Relaxed surfaces of CuLiGe4Al2N8 (P1)

Miller indices refer to the conventional cell with roughly a = 6.3 Å, b = 5.4 Å, c = 5.1 Å, alpha = 90.0°, beta = 90.0°, gamma = 90.0°. A slab's termination, or an adsorbate's site, needn't be the most stable one. Unless it was free, the lattice is the bulk crystal's, which may come from another functional.

A (010) slab (4 Al, 2 Cu, 8 Ge, 2 Li and 16 N atoms), relaxed in r2SCAN with the first 16 atoms held:
32
Lattice="5.1104 0 0 0.0001 6.299 0 0 0 23.2051" pbc="T T F"
N 0.746 4.596 9.735
Ge 2.618 1.581 9.803
N 0.757 1.693 9.761
Al 2.629 4.726 9.795
N 3.317 3.137 10.536
N 3.077 0.016 10.745
Ge 0.066 3.147 10.68
Cu 0.002 6.294 10.734
Li 2.667 3.144 12.498
N 0.566 3.152 12.461
Ge 2.641 6.295 12.546
N 0.784 6.273 12.691
Al 0.074 1.567 13.401
Ge 0.071 4.708 13.393
N 3.322 4.826 13.435
N 3.302 1.462 13.463
N 0.594 3.128 7.039
Li 2.565 3.133 7.043
N 0.783 6.267 7.303
Ge 2.546 6.27 7.43
Al 0.108 1.641 7.935
Ge 0.126 4.583 7.916
N 3.315 1.478 8.04
N 3.338 4.781 8.012
N 0.797 4.588 15.139
N 0.795 1.635 15.185
Ge 2.684 1.466 15.28
Al 2.683 4.778 15.27
Ge 0.03 3.118 15.906
N 3.357 3.118 15.885
Cu 5.015 6.246 15.915
N 3.105 6.289 16.178

A (110) slab (6 Al, 3 Cu, 12 Ge, 3 Li and 24 N atoms), relaxed in r2SCAN with the first 16 atoms held:
48
Lattice="5.1104 0 0 0.0111 8.2873 0 0 0 25.7292" pbc="T T F"
Cu 0.013 2.932 11.172
N 3.088 2.955 11.167
N 0.757 0.993 11.518
Al 2.64 1.131 11.48
Al 0.085 5.861 12.176
N 3.313 5.822 12.291
Ge 2.652 4.112 12.548
N 0.795 4.19 12.673
N 3.328 0.406 13.076
Ge 0.077 0.508 13.179
N 0.779 7.093 13.426
Ge 2.64 7.035 13.531
Ge 0.082 3.458 14.224
N 3.333 3.575 14.179
N 0.577 1.669 14.528
Li 2.678 1.688 14.562
Cu 4.772 7.107 6.865
N 3.078 7.784 7.062
N 0.789 5.736 7.374
Al 2.506 6.146 7.552
N 3.316 2.347 8.205
Ge 2.663 0.615 8.393
Al 5.096 2.271 8.475
N 0.824 0.693 8.633
N 3.324 5.198 8.953
Ge 0.081 5.323 8.977
N 0.78 3.635 9.358
Ge 2.632 3.557 9.407
N 3.339 0.098 10.091
Ge 0.089 8.197 10.134
N 0.567 6.423 10.437
Li 2.687 6.487 10.46
Cu 0.052 6.416 15.273
N 3.111 6.476 15.266
N 0.778 4.48 15.614
Al 2.661 4.659 15.568
Al 0.11 1.086 16.27
N 3.347 1.009 16.4
Ge 2.679 7.585 16.716
N 0.84 7.741 16.775
N 3.384 3.92 17.18
Ge 0.147 3.994 17.32
N 0.818 2.291 17.51
Ge 2.617 2.289 17.468
Ge 5.076 6.673 17.977
N 3.363 6.962 18.259
N 0.719 5.176 18.557
Li 2.647 5.22 18.725

A (1-10) slab (6 Al, 3 Cu, 12 Ge, 3 Li and 24 N atoms), relaxed in r2SCAN with the first 16 atoms held:
48
Lattice="5.1104 0 0 -0.0109 8.2941 0 0 0 25.7155" pbc="T T F"
Cu 0.002 5.35 11.164
N 3.077 5.358 11.186
Ge 2.618 7.16 11.487
N 0.757 7.273 11.528
Ge 0.071 2.416 12.154
N 3.322 2.478 12.263
Ge 2.641 4.172 12.542
N 0.784 4.062 12.638
N 3.317 7.866 13.056
Ge 0.066 7.78 13.172
N 0.757 1.201 13.395
Al 2.64 1.261 13.526
N 3.302 4.69 14.192
Al 0.074 4.811 14.213
N 0.566 6.626 14.528
Li 2.667 6.596 14.552
N 3.148 0.581 7.102
Cu 5.044 0.585 7.349
N 0.74 2.396 7.432
Ge 2.477 2.148 7.622
Ge 0.033 5.934 8.144
N 3.322 5.979 8.191
Ge 2.667 7.676 8.398
N 0.805 7.569 8.562
N 3.318 3.111 8.938
Ge 0.061 2.979 9.023
N 0.733 4.697 9.347
Al 2.624 4.776 9.421
Al 0.068 0.044 10.142
N 3.291 8.181 10.097
N 0.554 1.856 10.43
Li 2.664 1.791 10.495
N 3.107 1.81 15.27
Cu 0.071 1.855 15.277
Ge 2.639 3.596 15.581
N 0.782 3.778 15.59
Ge 0.077 7.197 16.287
N 3.334 7.277 16.352
N 0.795 0.538 16.748
Ge 2.667 0.689 16.786
N 3.371 4.337 17.126
Ge 0.138 4.231 17.344
Al 2.564 5.944 17.292
N 0.775 5.983 17.483
Al 5.066 1.54 18.109
N 3.336 1.217 18.323
N 0.692 3.093 18.564
Li 2.607 2.967 18.743

A (210) slab (8 Al, 4 Cu, 16 Ge, 4 Li and 32 N atoms), relaxed in r2SCAN with the first 32 atoms held:
64
Lattice="5.1104 0 0 0.022 12.482 0 0 0 23.3983" pbc="T T F"
N 3.328 5.312 9.79
N 3.333 8.667 9.792
Al 0.074 2.341 9.87
Ge 0.077 5.442 9.854
Ge 0.082 8.571 9.873
Cu 0.024 11.727 9.883
N 3.099 11.747 9.871
N 3.302 2.342 9.992
N 0.768 3.914 10.646
N 0.577 6.981 10.747
Ge 2.641 0.811 10.796
Ge 2.629 3.894 10.765
Li 2.678 7.01 10.773
N 0.768 10.008 10.847
Al 2.651 10.127 10.765
N 0.784 0.926 10.888
N 3.322 0.838 12.513
N 3.339 9.966 12.511
Ge 0.071 0.743 12.594
Cu 0.013 3.899 12.604
N 3.088 3.919 12.591
Al 0.085 6.995 12.59
Ge 0.088 10.095 12.574
N 3.313 6.996 12.712
N 0.779 8.568 13.367
Al 2.64 2.298 13.485
Ge 2.652 5.465 13.516
Ge 2.64 8.548 13.485
N 0.588 11.635 13.468
Li 2.689 11.664 13.494
N 0.757 2.18 13.567
N 0.795 5.579 13.608
N 3.321 3.981 7.034
N 3.287 0.669 7.142
N 3.132 7.07 7.152
N 3.317 10.135 7.261
Ge 5 3.908 7.355
Cu 5.028 7.003 7.427
Al 5.095 10.13 7.432
Ge 4.989 0.762 7.469
N 0.834 11.715 7.716
Li 2.614 2.371 7.852
Al 2.69 5.488 7.906
N 0.621 2.307 8.029
Ge 2.696 8.53 8.019
Ge 2.675 11.69 7.976
N 0.808 5.317 8.089
N 0.832 8.73 8.177
N 3.351 2.153 15.247
Ge 0.124 2.357 15.325
N 3.363 5.495 15.264
N 3.116 8.582 15.329
Ge 0.14 5.405 15.423
Al 0.112 11.613 15.371
N 3.35 11.618 15.578
Ge 2.521 0.707 15.892
Al 2.508 6.946 16.003
N 0.769 0.742 16.075
N 0.662 3.816 16.142
Cu 4.955 8.434 16.061
Ge 2.433 10.08 16.102
Li 2.617 3.88 16.229
N 0.713 10.173 16.307
N 0.792 6.789 16.409
